Relaxed point defects in MgBeTe2 (I-42d)

Each is one defect in a periodic cell, named by the atoms that it adds and removes. Nearby atoms may have rearranged, and its site needn't be the most stable one. Unless it was free, the lattice is the bulk crystal's, which may come from another functional.

Bi in place of one Mg atom (Be12BiMg11Te24, charge -1), loosely relaxed in r2SCAN+rVV10:
48
Lattice="3.0645 -9.1936 -5.8421 3.0645 9.1936 -5.8421 9.1936 -3.0645 5.8421" pbc="T T T"
Mg 6.02 2.831 -8.969
Mg 6.172 -3.092 -8.771
Te 4.617 -4.868 -7.278
Te 7.663 -1.229 -7.345
Te 4.548 1.233 -7.215
Be 6.291 -6.059 -5.887
Mg 9.256 -2.971 -5.881
Mg 3.072 -3.052 -5.821
Be 6.127 -0.005 -5.815
Mg 3.039 3.054 -5.795
Bi 14.946 -2.427 -5.307
Te 7.504 -4.498 -4.417
Te 4.868 -1.529 -4.362
Te 11.035 -1.508 -4.366
Te 7.432 1.518 -4.379
Te 4.884 4.576 -4.401
Te 5.281 -7.472 -4.232
Te 13.352 -4.769 -4.212
Be 6.148 3.047 -2.957
Be 6.249 -9.231 -2.918
Mg 9.177 -6.119 -2.909
Be 6.104 -3.109 -2.928
Mg 3.002 -0.074 -2.86
Mg 9.198 -0.027 -2.901
Be 12.21 -3.091 -2.847
Te 10.514 -10.223 -1.669
Te 4.533 -4.43 -1.578
Te 7.633 -1.825 -1.453
Te 4.622 1.785 -1.519
Te 7.652 4.34 -1.471
Te 7.64 -7.878 -1.409
Te 10.66 -4.332 -1.392
Te 1.539 -1.861 -1.424
Te 10.721 1.785 -1.445
Be 3.076 -3.129 -0.115
Be 9.188 -9.092 0.025
Mg 6.077 -6.078 -0.031
Mg 6.093 -0.028 -0.01
Be 9.15 3.036 -0.029
Be 9.137 -3.066 0.05
Te 4.337 -1.598 1.422
Te 7.878 1.529 1.427
Te 10.459 -7.617 1.475
Te 7.905 -4.622 1.486
Te 10.434 -1.541 1.5
Mg 6.123 -3.095 2.888
Be 9.209 0.056 2.881
Be 9.236 -6.117 2.958

Bi in place of one Mg atom (Be12BiMg11Te24, charge -3), loosely relaxed in r2SCAN+rVV10:
48
Lattice="3.0645 -9.1936 -5.8421 3.0645 9.1936 -5.8421 9.1936 -3.0645 5.8421" pbc="T T T"
Mg 5.48 1.646 -10.228
Mg 6.137 -2.797 -9.126
Te 4.798 -4.691 -7.365
Te 7.699 -1.164 -7.425
Te 4.632 1.334 -7.42
Be 6.282 -6.032 -5.889
Mg 9.202 -2.937 -5.918
Be 6.163 0.046 -5.948
Mg 3.138 3.081 -5.876
Mg 3.132 -3.06 -5.812
Te 5.135 -7.624 -4.565
Te 7.483 1.559 -4.456
Te 7.549 -4.498 -4.395
Te 4.966 -1.476 -4.428
Te 10.978 -1.42 -4.409
Te 4.944 4.602 -4.427
Te 12.502 -4.934 -3.652
Be 6.243 -9.087 -3.028
Mg 3.133 0.059 -2.99
Be 6.216 3.075 -3.011
Mg 9.409 -6.003 -2.946
Be 6.166 -3.076 -2.908
Mg 9.206 0.052 -2.894
Be 11.937 -2.896 -2.607
Mg 9.482 6.144 -2.448
Te 4.599 -4.395 -1.625
Te 7.694 -7.73 -1.513
Te 1.786 -1.79 -1.535
Te 4.698 1.842 -1.544
Te 10.829 -10.104 -1.355
Te 7.669 -1.77 -1.445
Te 10.741 1.809 -1.415
Te 7.634 4.355 -1.446
Te 10.527 -4.21 -1.047
Be 3.262 -3.103 -0.058
Be 9.197 -8.901 -0.026
Mg 6.145 -5.96 -0.047
Mg 5.972 -0.12 -0.041
Be 9.073 3.069 0.044
Be 9.016 -2.943 0.284
Bi 11.573 5.02 0.349
Te 7.794 1.352 1.349
Te 10.594 -7.696 1.545
Te 10.476 -1.412 1.541
Te 4.49 -1.668 1.632
Te 7.897 -4.588 1.67
Be 9.354 -6.142 2.996
Be 9.267 0.204 2.95

Bi in place of one Mg atom (Be12BiMg11Te24, charge -2, atomic moments summing to 0.6 μB), loosely relaxed in r2SCAN+rVV10:
48
Lattice="3.0645 -9.1936 -5.8421 3.0645 9.1936 -5.8421 9.1936 -3.0645 5.8421" pbc="T T T"
Mg 5.507 2.037 -10.029
Mg 6.247 -2.885 -9.031
Te 4.764 -4.74 -7.371
Te 4.608 1.306 -7.399
Te 7.713 -1.199 -7.344
Be 6.262 -6.05 -5.922
Mg 3.132 -3.041 -5.866
Mg 9.216 -2.956 -5.851
Be 6.178 0.043 -5.915
Mg 3.113 3.081 -5.859
Bi 2.917 8.268 -5.294
Te 5.101 -7.659 -4.568
Te 7.492 -4.519 -4.41
Te 4.943 -1.477 -4.438
Te 10.964 -1.402 -4.356
Te 7.486 1.553 -4.414
Te 4.973 4.559 -4.448
Te 12.786 -4.913 -3.829
Be 6.178 -9.146 -2.995
Mg 3.135 0.087 -3.013
Be 6.229 3.079 -2.987
Mg 9.234 -6.061 -2.908
Be 6.139 -3.079 -2.92
Mg 9.223 0.104 -2.818
Be 11.99 -2.961 -2.72
Mg 9.341 6.249 -2.643
Te 4.609 -4.465 -1.658
Te 1.851 -1.864 -1.63
Te 7.617 -7.806 -1.493
Te 7.659 -1.767 -1.454
Te 4.695 1.84 -1.533
Te 7.656 4.388 -1.436
Te 10.782 -10.192 -1.303
Te 10.753 1.915 -1.329
Te 10.552 -4.261 -1.205
Be 3.26 -3.181 -0.118
Be 9.145 -8.955 -0.037
Mg 6.134 -5.99 -0.025
Mg 5.997 -0.096 -0.036
Be 8.976 3.03 0.091
Be 9.059 -2.983 0.184
Te 7.753 1.388 1.443
Te 10.498 -7.615 1.478
Te 4.403 -1.643 1.541
Te 10.441 -1.434 1.516
Te 7.887 -4.549 1.633
Be 9.293 -6.089 2.987
Be 9.215 0.143 2.989

Bi in place of one Mg atom (Be12BiMg11Te24, atomic moments summing to 0.6 μB), loosely relaxed in r2SCAN+rVV10:
48
Lattice="3.0645 -9.1936 -5.8421 3.0645 9.1936 -5.8421 9.1936 -3.0645 5.8421" pbc="T T T"
Mg 6.191 -3.079 -8.697
Te 4.607 -4.846 -7.271
Te 7.676 -1.223 -7.298
Te 4.602 1.294 -7.277
Be 6.146 -6.119 -5.811
Mg 3.066 -3.042 -5.824
Mg 9.192 -3.022 -5.83
Be 6.142 0.018 -5.831
Be 12.161 0.123 -5.808
Mg 3.057 3.076 -5.814
Mg 9.197 3.096 -5.773
Be 6.226 6.062 -5.808
Te 4.897 -7.655 -4.416
Te 7.414 -4.56 -4.38
Te 4.884 -1.516 -4.382
Te 10.987 -1.499 -4.362
Te 4.876 4.593 -4.37
Te 7.403 1.543 -4.344
Te 13.323 -4.771 -4.134
Mg 3.108 -6.168 -2.956
Be 6.124 -9.159 -2.948
Mg 9.179 -6.097 -2.908
Be 6.143 -3.057 -2.914
Mg 9.202 0.029 -2.873
Mg 3.119 0.057 -2.934
Be 6.142 3.077 -2.896
Be 12.205 -3.008 -2.837
Te 10.511 -10.131 -1.607
Te 1.787 -1.966 -1.586
Te 7.595 -7.844 -1.457
Te 4.647 -4.377 -1.465
Te 10.686 -4.301 -1.403
Te 7.66 -1.788 -1.44
Te 4.617 1.826 -1.434
Te 10.744 1.844 -1.419
Te 7.663 4.367 -1.439
Bi 11.826 5.839 -0.371
Be 9.165 -3.041 0.047
Mg 6.085 -0.034 0.008
Be 9.125 3.049 0.011
Te 7.859 1.532 1.431
Te 10.475 -7.673 1.464
Te 7.959 -4.585 1.518
Te 4.336 -1.557 1.491
Te 10.443 -1.505 1.51
Be 9.247 -6.153 2.925
Be 9.206 0.107 2.898
Mg 6.169 -3.048 2.969

Bi in place of one Mg atom (Be24BiMg23Te48, charge +1), relaxed in r2SCAN+rVV10:
96
Lattice="-9.1936 -9.1936 -5.8421 9.1936 -9.1936 -5.8421 6.1291 -6.1291 11.6842" pbc="T T T"
Te 1.917 -16.709 -10.094
Mg -0.045 -15.266 -8.704
Te 1.542 -19.645 -7.306
Te -4.568 -13.556 -7.307
Te 1.54 -13.505 -7.285
Be 6.08 -12.311 -5.874
Mg 3.046 -15.341 -5.849
Be -6.069 -12.311 -5.818
Be -0.002 -12.245 -5.831
Te 4.862 -19.893 -4.401
Te 1.251 -16.857 -4.384
Te -1.262 -13.785 -4.38
Te 4.839 -13.811 -4.383
Te -4.855 -10.727 -4.388
Te 1.263 -10.72 -4.373
Te -1.263 -7.663 -4.384
Te 4.855 -7.664 -4.386
Te 7.271 -10.868 -4.245
Mg 3.056 -18.379 -2.925
Be -0.002 -15.317 -2.919
Be 6.125 -15.332 -2.928
Mg -3.06 -12.26 -2.92
Mg 3.052 -12.259 -2.917
Mg 9.236 -12.316 -2.864
Be -6.082 -9.219 -2.889
Be -0.001 -9.19 -2.918
Be 6.081 -9.165 -2.879
Mg -3.053 -6.124 -2.936
Mg 3.06 -6.14 -2.916
Te 4.45 -22.588 -1.604
Te -1.541 -16.577 -1.463
Te 4.596 -16.59 -1.469
Te 1.528 -14.059 -1.456
Te 7.64 -14.074 -1.45
Te -1.533 -10.458 -1.466
Te -4.573 -7.92 -1.458
Te 1.528 -7.928 -1.457
Te 7.658 -7.936 -1.46
Te -1.528 -4.334 -1.459
Te 4.573 -10.455 -1.445
Mg 6.13 -18.374 -0.004
Be -3.065 -15.312 -0.008
Be 3.072 -15.319 -0.009
Be 9.181 -15.331 -0.003
Mg -6.123 -12.255 -0.004
Mg 6.118 -12.256 0.004
Mg 0.003 -12.249 -0.01
Be -3.042 -9.183 -0.005
Be 3.047 -9.188 0.016
Be 9.192 -9.199 0.003
Mg 0.003 -6.135 0
Mg 6.14 -6.149 0.028
Te 4.325 -19.911 1.449
Te 1.819 -16.866 1.447
Te 10.438 -13.774 1.436
Te 7.926 -16.858 1.462
Te -1.8 -13.777 1.452
Te 4.324 -13.79 1.459
Te 1.789 -10.726 1.465
Te 7.92 -10.722 1.451
Te -1.792 -7.659 1.462
Te 4.325 -7.668 1.47
Te 1.81 -4.609 1.456
Be 3.073 -18.384 2.928
Be 9.187 -18.384 2.917
Mg 12.199 -15.363 2.853
Mg 0.059 -15.274 2.857
Mg 6.122 -15.325 2.912
Be 9.176 -12.254 2.913
Be -3.038 -12.209 2.874
Be 3.068 -12.25 2.914
Mg 0.004 -9.188 2.922
Mg 6.127 -9.195 2.924
Be 3.07 -6.136 2.931
Te 4.599 -17.12 4.382
Te 10.715 -17.122 4.386
Te 1.543 -13.513 4.387
Te 7.657 -13.528 4.367
Te -1.536 -10.984 4.38
Te 4.599 -10.997 4.378
Te 10.693 -10.971 4.376
Te 1.53 -7.391 4.383
Te 4.595 -4.857 4.381
Mg 3.075 -15.322 5.841
Mg 9.175 -15.32 5.841
Be 6.124 -12.274 5.826
Be 0.048 -12.197 5.811
Mg 3.085 -9.179 5.818
Mg 9.173 -9.174 5.848
Be 12.197 -12.209 5.866
Te 1.293 -10.694 7.297
Te 7.393 -10.75 7.288
Te 4.875 -7.661 7.296
Be 6.106 -9.236 8.721
Te 7.819 -8.055 10.079
Bi 6.128 -6.131 11.675

Bi in place of one Mg atom (Be24BiMg23Te48, charge +2, atomic moments summing to 0.6 μB), relaxed in r2SCAN+rVV10:
96
Lattice="-9.1936 -9.1936 -5.8421 9.1936 -9.1936 -5.8421 6.1291 -6.1291 11.6842" pbc="T T T"
Te 1.903 -16.717 -10.105
Mg -0.061 -15.249 -8.675
Te 1.538 -19.643 -7.301
Te -4.601 -13.521 -7.312
Te 1.551 -13.507 -7.276
Be 6.091 -12.312 -5.917
Be 0.003 -18.388 -5.826
Mg 3.065 -15.323 -5.826
Be -6.072 -12.301 -5.769
Be -0.005 -12.25 -5.828
Bi -9.186 -9.194 -5.843
Mg -3.039 -9.191 -5.842
Mg 3.039 -9.194 -5.84
Te 4.862 -19.918 -4.397
Te 1.262 -16.853 -4.381
Te -1.266 -13.792 -4.388
Te 4.875 -13.778 -4.373
Te -4.845 -10.72 -4.376
Te 1.259 -10.726 -4.374
Te -1.252 -7.658 -4.384
Te 4.851 -7.668 -4.372
Te 7.292 -10.86 -4.26
Mg 3.071 -18.375 -2.929
Be -0.003 -15.319 -2.921
Be 6.138 -15.331 -2.926
Mg -3.05 -12.269 -2.916
Mg 3.049 -12.254 -2.91
Be -6.079 -9.238 -2.876
Be -0.001 -9.194 -2.919
Be 6.086 -9.145 -2.866
Mg -3.05 -6.142 -2.934
Mg 3.05 -6.14 -2.908
Mg 9.258 -12.336 -2.839
Te 4.47 -22.619 -1.582
Te -1.532 -16.589 -1.466
Te 4.601 -16.581 -1.472
Te 1.528 -14.061 -1.46
Te -1.535 -10.459 -1.467
Te 1.534 -7.94 -1.459
Te -1.518 -4.345 -1.47
Te 7.643 -14.075 -1.44
Te 4.597 -10.465 -1.447
Te -4.586 -7.919 -1.45
Te 7.656 -7.927 -1.445
Mg 0.004 -18.384 -0.019
Mg 6.131 -18.367 -0.004
Be 3.076 -15.312 -0.013
Be 9.19 -15.341 -0.003
Mg -6.118 -12.265 -0.018
Mg 6.128 -12.261 0.028
Mg 0.007 -12.247 -0.015
Be -3.042 -9.197 -0.002
Be 3.058 -9.189 0.013
Mg 0.006 -6.153 -0.002
Mg 6.12 -6.129 0.023
Te 1.82 -16.87 1.433
Te -1.8 -13.789 1.441
Te 10.444 -13.775 1.429
Te 4.326 -19.903 1.461
Te 7.931 -16.86 1.464
Te 4.326 -13.795 1.467
Te 1.799 -10.729 1.459
Te 7.934 -10.72 1.465
Te -1.797 -7.663 1.459
Te 4.329 -7.668 1.463
Te 1.808 -4.62 1.46
Mg 12.186 -15.387 2.83
Mg 0.079 -15.256 2.831
Be 3.068 -18.368 2.933
Be 9.179 -18.393 2.911
Mg 6.13 -15.322 2.922
Be 9.19 -12.262 2.917
Be -3.011 -12.219 2.866
Be 3.079 -12.246 2.91
Mg 0.012 -9.189 2.904
Mg 6.128 -9.193 2.922
Be 3.075 -6.151 2.933
Te 4.602 -17.124 4.384
Te 10.709 -17.126 4.379
Te 1.554 -13.519 4.382
Te 7.666 -13.517 4.375
Te -1.537 -10.978 4.368
Te 4.601 -10.993 4.38
Te 10.744 -11.006 4.369
Te 1.531 -7.405 4.384
Te 4.599 -4.868 4.374
Be 6.125 -12.264 5.828
Be 0.042 -12.205 5.765
Mg 3.066 -9.206 5.819
Be 6.132 -6.132 5.822
Be 12.208 -12.223 5.915
Te 1.264 -10.735 7.306
Te 7.407 -10.731 7.289
Te 4.865 -7.669 7.283
Be 6.086 -9.234 8.708
Te 7.804 -8.033 10.097

Bi in place of one Mg atom (Be12BiMg11Te24, charge +2, atomic moments summing to 0.6 μB), relaxed in HSE06:
48
Lattice="3.0645 -9.1936 -5.8421 3.0645 9.1936 -5.8421 9.1936 -3.0645 5.8421" pbc="T T T"
Mg 6.2 -3.133 -8.704
Be 9.216 -0.056 -8.728
Mg 6.048 3.131 -8.686
Te 4.566 -4.877 -7.305
Te 7.654 -1.257 -7.301
Te 4.592 1.252 -7.301
Be 6.157 -6.087 -5.919
Mg 9.175 -3.075 -5.841
Be 6.129 0.005 -5.847
Be 12.193 0.021 -5.793
Mg 9.178 3.062 -5.842
Be 6.164 6.103 -5.8
Te 7.353 -4.609 -4.376
Te 4.881 -1.542 -4.411
Te 10.985 -1.541 -4.388
Te 7.382 1.534 -4.397
Te 4.874 4.588 -4.405
Te 4.945 -7.55 -4.283
Te 13.417 -4.711 -4.279
Mg 3.135 0.079 -3.028
Be 12.187 3.043 -2.983
Be 6.133 3.061 -2.95
Mg 9.119 6.059 -3.014
Mg 9.187 -6.107 -2.933
Be 6.122 -3.044 -2.933
Be 12.218 -3.009 -2.889
Mg 9.173 0.004 -2.937
Te 10.603 -10.355 -1.581
Te 1.641 -1.885 -1.586
Te 7.666 -7.937 -1.479
Te 4.595 -4.292 -1.467
Te 10.719 -4.316 -1.473
Te 7.659 -1.804 -1.481
Te 4.604 1.823 -1.478
Te 10.727 1.808 -1.482
Te 7.638 4.324 -1.471
Be 9.161 3.03 -0.09
Mg 12.25 -6.108 -0.011
Be 9.181 -3.046 -0.033
Mg 6.142 0.01 -0.044
Mg 12.249 0.002 -0.016
Bi 12.248 6.126 -0.011
Te 10.436 -7.648 1.443
Te 7.936 -4.584 1.425
Te 4.317 -1.5 1.435
Te 10.436 -1.528 1.436
Te 7.936 1.556 1.452
Be 9.239 0.035 2.853

Bi in place of one Mg atom (Be12BiMg11Te24, charge +1), loosely relaxed in HSE06:
48
Lattice="3.0645 -9.1936 -5.8421 3.0645 9.1936 -5.8421 9.1936 -3.0645 5.8421" pbc="T T T"
Mg 6.167 -3.106 -8.707
Be 9.207 -0.014 -8.72
Mg 6.075 3.114 -8.683
Te 4.578 -4.869 -7.275
Te 7.658 -1.243 -7.296
Te 4.583 1.254 -7.28
Be 6.157 -6.079 -5.851
Mg 3.057 -3.041 -5.825
Mg 9.193 -3.049 -5.836
Be 6.131 0.005 -5.832
Be 12.204 0.038 -5.811
Mg 9.182 3.065 -5.803
Be 6.163 6.098 -5.815
Te 7.394 -4.569 -4.367
Te 4.889 -1.53 -4.383
Te 10.996 -1.524 -4.372
Te 7.375 1.533 -4.363
Te 4.871 4.595 -4.384
Te 4.944 -7.54 -4.264
Te 13.407 -4.703 -4.255
Mg 3.117 0.053 -2.97
Mg 9.13 6.111 -2.974
Mg 9.186 -6.105 -2.905
Be 6.135 -3.047 -2.909
Be 12.211 -3.031 -2.873
Mg 9.183 0.007 -2.908
Be 12.23 3.037 -2.947
Be 6.122 3.068 -2.919
Te 10.58 -10.32 -1.574
Te 1.664 -1.91 -1.572
Te 7.647 4.335 -1.462
Te 7.644 -7.909 -1.444
Te 4.624 -4.317 -1.439
Te 10.701 -4.302 -1.426
Te 7.655 -1.794 -1.443
Te 4.595 1.829 -1.444
Te 10.726 1.821 -1.449
Be 9.168 -3.05 0.018
Mg 6.121 0.007 -0.001
Mg 12.24 0.002 0.015
Be 9.152 3.047 -0.036
Te 10.442 -7.669 1.456
Te 7.933 -4.586 1.485
Te 4.29 -1.505 1.45
Te 10.428 -1.521 1.483
Te 7.918 1.552 1.46
Be 9.206 0.049 2.896
Bi 9.181 -3.064 5.824

Bi in place of one Mg atom (Be12BiMg11Te24, atomic moments summing to 0.6 μB), relaxed in HSE06:
48
Lattice="3.0645 -9.1936 -5.8421 3.0645 9.1936 -5.8421 9.1936 -3.0645 5.8421" pbc="T T T"
Mg 6.189 -3.077 -8.697
Te 4.605 -4.849 -7.274
Te 7.674 -1.209 -7.302
Te 4.603 1.285 -7.278
Be 6.138 -6.123 -5.812
Mg 3.068 -3.041 -5.821
Mg 9.193 -3.017 -5.83
Be 6.14 0.016 -5.831
Mg 3.06 3.074 -5.81
Mg 9.199 3.096 -5.776
Be 6.214 6.068 -5.814
Te 4.894 -7.661 -4.424
Te 7.4 -4.56 -4.386
Te 4.894 -1.517 -4.376
Te 10.999 -1.495 -4.361
Te 4.89 4.595 -4.366
Te 7.393 1.54 -4.343
Te 13.327 -4.755 -4.156
Be 6.119 -9.151 -2.951
Mg 3.109 -6.168 -2.956
Mg 9.176 -6.096 -2.906
Be 6.146 -3.059 -2.911
Mg 9.2 0.025 -2.872
Mg 3.114 0.053 -2.931
Be 6.142 3.075 -2.896
Be 12.209 -3.007 -2.842
Te 10.522 -10.161 -1.598
Te 1.764 -1.968 -1.581
Te 7.602 -7.863 -1.451
Te 4.639 -4.36 -1.464
Te 10.695 -4.293 -1.405
Te 7.661 -1.795 -1.436
Te 4.613 1.837 -1.437
Te 10.742 1.845 -1.416
Te 7.662 4.361 -1.443
Bi 11.857 5.847 -0.35
Be 9.11 -9.079 0.03
Be 9.171 -3.044 0.043
Mg 6.086 -0.028 0.009
Be 9.126 3.052 0.007
Te 7.883 1.537 1.438
Te 10.462 -7.671 1.47
Te 7.972 -4.582 1.52
Te 4.316 -1.552 1.486
Te 10.432 -1.506 1.508
Be 9.24 -6.156 2.928
Be 9.203 0.097 2.906
Mg 6.156 -3.048 2.953

Bi in place of one Mg atom (Be12BiMg11Te24, charge -1), relaxed in HSE06:
48
Lattice="3.0645 -9.1936 -5.8421 3.0645 9.1936 -5.8421 9.1936 -3.0645 5.8421" pbc="T T T"
Mg 6.005 2.826 -8.977
Mg 6.168 -3.085 -8.777
Te 4.62 -4.866 -7.282
Te 7.666 -1.219 -7.347
Te 4.545 1.227 -7.214
Be 6.285 -6.062 -5.889
Mg 9.256 -2.97 -5.877
Mg 3.07 -3.053 -5.814
Be 6.127 -0.006 -5.821
Mg 3.038 3.056 -5.792
Bi 14.958 -2.451 -5.305
Te 7.485 -4.497 -4.423
Te 4.886 -1.532 -4.365
Te 11.043 -1.505 -4.361
Te 7.414 1.52 -4.379
Te 4.897 4.58 -4.406
Te 5.275 -7.463 -4.228
Te 13.343 -4.753 -4.22
Be 6.144 3.05 -2.955
Be 6.244 -9.224 -2.924
Mg 9.174 -6.114 -2.91
Be 6.106 -3.109 -2.925
Mg 3.001 -0.075 -2.866
Mg 9.197 -0.023 -2.898
Be 12.21 -3.089 -2.844
Te 10.536 -10.233 -1.643
Te 4.541 -4.435 -1.58
Te 7.633 -1.829 -1.452
Te 4.624 1.794 -1.517
Te 7.655 4.33 -1.471
Te 7.642 -7.891 -1.412
Te 10.666 -4.322 -1.39
Te 1.537 -1.856 -1.424
Te 10.724 1.8 -1.444
Be 3.075 -3.131 -0.132
Be 9.184 -9.098 0.018
Mg 6.084 -6.083 -0.03
Be 9.135 -3.071 0.047
Mg 6.093 -0.03 -0.004
Be 9.151 3.037 -0.023
Te 4.318 -1.6 1.419
Te 7.893 1.531 1.438
Te 10.437 -7.626 1.466
Te 7.922 -4.625 1.492
Te 10.417 -1.543 1.497
Mg 6.126 -3.09 2.887
Be 9.21 0.053 2.889
Be 9.248 -6.119 2.962

Bi in place of one Mg atom (Be12BiMg11Te24, charge -2, atomic moments summing to 0.6 μB), relaxed in HSE06:
48
Lattice="3.0645 -9.1936 -5.8421 3.0645 9.1936 -5.8421 9.1936 -3.0645 5.8421" pbc="T T T"
Mg 5.498 2.019 -10.041
Mg 6.258 -2.894 -9.017
Te 4.751 -4.744 -7.368
Te 4.599 1.278 -7.402
Te 7.717 -1.185 -7.341
Be 6.244 -6.056 -5.913
Mg 3.131 -3.039 -5.856
Be 6.173 0.039 -5.914
Mg 3.116 3.08 -5.869
Mg 9.224 -2.957 -5.846
Bi 2.936 8.297 -5.258
Te 5.094 -7.657 -4.554
Te 4.98 4.56 -4.453
Te 7.476 -4.515 -4.412
Te 4.947 -1.475 -4.427
Te 10.983 -1.405 -4.357
Te 7.467 1.554 -4.415
Te 12.803 -4.921 -3.84
Be 6.177 -9.137 -2.992
Mg 3.122 0.079 -2.999
Be 6.214 3.077 -2.989
Mg 9.23 -6.062 -2.908
Be 6.154 -3.064 -2.913
Mg 9.222 0.104 -2.829
Be 12.001 -2.974 -2.736
Mg 9.331 6.244 -2.669
Te 4.626 -4.421 -1.639
Te 1.813 -1.866 -1.606
Te 7.618 -7.814 -1.485
Te 4.685 1.852 -1.528
Te 7.673 -1.764 -1.445
Te 7.655 4.374 -1.449
Te 10.784 -10.213 -1.302
Te 10.751 1.92 -1.333
Te 10.569 -4.256 -1.223
Be 3.248 -3.168 -0.117
Be 9.151 -8.968 -0.05
Mg 6.132 -5.987 -0.024
Mg 6.003 -0.089 -0.03
Be 8.979 3.035 0.081
Be 9.079 -2.989 0.172
Te 7.781 1.401 1.444
Te 10.48 -7.624 1.466
Te 4.38 -1.633 1.537
Te 10.437 -1.433 1.51
Te 7.907 -4.548 1.621
Be 9.289 -6.094 2.982
Be 9.213 0.13 2.992

Bi in place of one Mg atom (Be12BiMg11Te24, charge -3), relaxed in HSE06:
48
Lattice="3.0645 -9.1936 -5.8421 3.0645 9.1936 -5.8421 9.1936 -3.0645 5.8421" pbc="T T T"
Mg 5.485 1.617 -10.222
Mg 6.152 -2.798 -9.125
Te 4.79 -4.691 -7.372
Te 7.71 -1.154 -7.42
Te 4.62 1.314 -7.409
Be 6.27 -6.03 -5.889
Mg 9.217 -2.937 -5.909
Be 6.163 0.04 -5.947
Mg 3.131 3.087 -5.877
Mg 3.126 -3.056 -5.812
Te 5.141 -7.619 -4.554
Te 7.466 1.564 -4.457
Te 7.535 -4.491 -4.402
Te 4.97 -1.478 -4.421
Te 10.991 -1.407 -4.408
Te 4.962 4.6 -4.435
Te 12.499 -4.933 -3.647
Be 6.241 -9.085 -3.025
Mg 9.405 -6.005 -2.954
Mg 3.117 0.044 -2.975
Be 6.204 3.074 -3.009
Be 6.176 -3.068 -2.9
Mg 9.206 0.061 -2.892
Be 11.942 -2.891 -2.625
Mg 9.467 6.15 -2.473
Te 4.617 -4.373 -1.609
Te 7.698 -7.747 -1.509
Te 1.759 -1.799 -1.509
Te 4.685 1.85 -1.537
Te 7.637 4.345 -1.452
Te 7.675 -1.766 -1.437
Te 10.74 1.835 -1.408
Te 10.828 -10.122 -1.347
Te 10.542 -4.204 -1.077
Be 3.259 -3.099 -0.067
Be 9.204 -8.908 -0.036
Mg 6.158 -5.962 -0.046
Mg 5.976 -0.116 -0.034
Be 9.073 3.08 0.047
Be 9.036 -2.954 0.264
Bi 11.577 5.009 0.339
Te 7.819 1.355 1.35
Te 10.571 -7.699 1.539
Te 10.462 -1.417 1.541
Te 4.461 -1.66 1.623
Te 7.92 -4.579 1.669
Be 9.355 -6.14 2.995
Be 9.261 0.19 2.958

Bi in place of one Mg atom (Be12BiMg11Te24, charge +3), relaxed in HSE06:
48
Lattice="3.0645 -9.1936 -5.8421 3.0645 9.1936 -5.8421 9.1936 -3.0645 5.8421" pbc="T T T"
Bi 6.138 -0.012 -11.633
Mg 6.224 -3.157 -8.68
Be 9.239 -0.083 -8.704
Mg 6.036 3.148 -8.652
Te 4.559 -4.878 -7.302
Te 7.65 -1.264 -7.281
Te 4.604 1.246 -7.294
Be 6.163 -6.093 -5.971
Mg 9.156 -3.1 -5.824
Be 6.128 0.005 -5.833
Mg 9.186 3.063 -5.841
Be 6.169 6.119 -5.756
Be 12.19 -0.006 -5.733
Te 10.963 -1.563 -4.364
Te 4.876 -1.549 -4.402
Te 7.393 1.536 -4.406
Te 4.878 4.586 -4.4
Te 4.963 -7.553 -4.282
Te 7.3 -4.669 -4.338
Te 13.422 -4.711 -4.282
Mg 3.149 0.106 -3.045
Be 12.164 3.05 -2.981
Be 6.143 3.057 -2.961
Mg 9.123 6.02 -3.009
Mg 9.198 -6.111 -2.915
Be 6.11 -3.036 -2.922
Be 12.223 -2.995 -2.876
Mg 9.162 0.009 -2.93
Te 10.651 -10.411 -1.52
Te 7.705 -7.971 -1.47
Te 4.577 -4.262 -1.453
Te 10.738 -4.328 -1.472
Te 1.612 -1.843 -1.549
Te 7.66 -1.805 -1.483
Te 4.621 1.819 -1.483
Te 10.731 1.804 -1.482
Te 7.627 4.312 -1.457
Be 9.171 3.026 -0.116
Mg 12.251 -6.113 0.004
Be 9.193 -3.033 -0.044
Mg 6.163 0.018 -0.048
Mg 12.258 0.004 -0.02
Te 7.95 -4.579 1.41
Te 10.444 -1.526 1.423
Te 10.435 -7.637 1.466
Te 4.348 -1.495 1.46
Te 7.965 1.569 1.482
Be 9.27 0.019 2.856
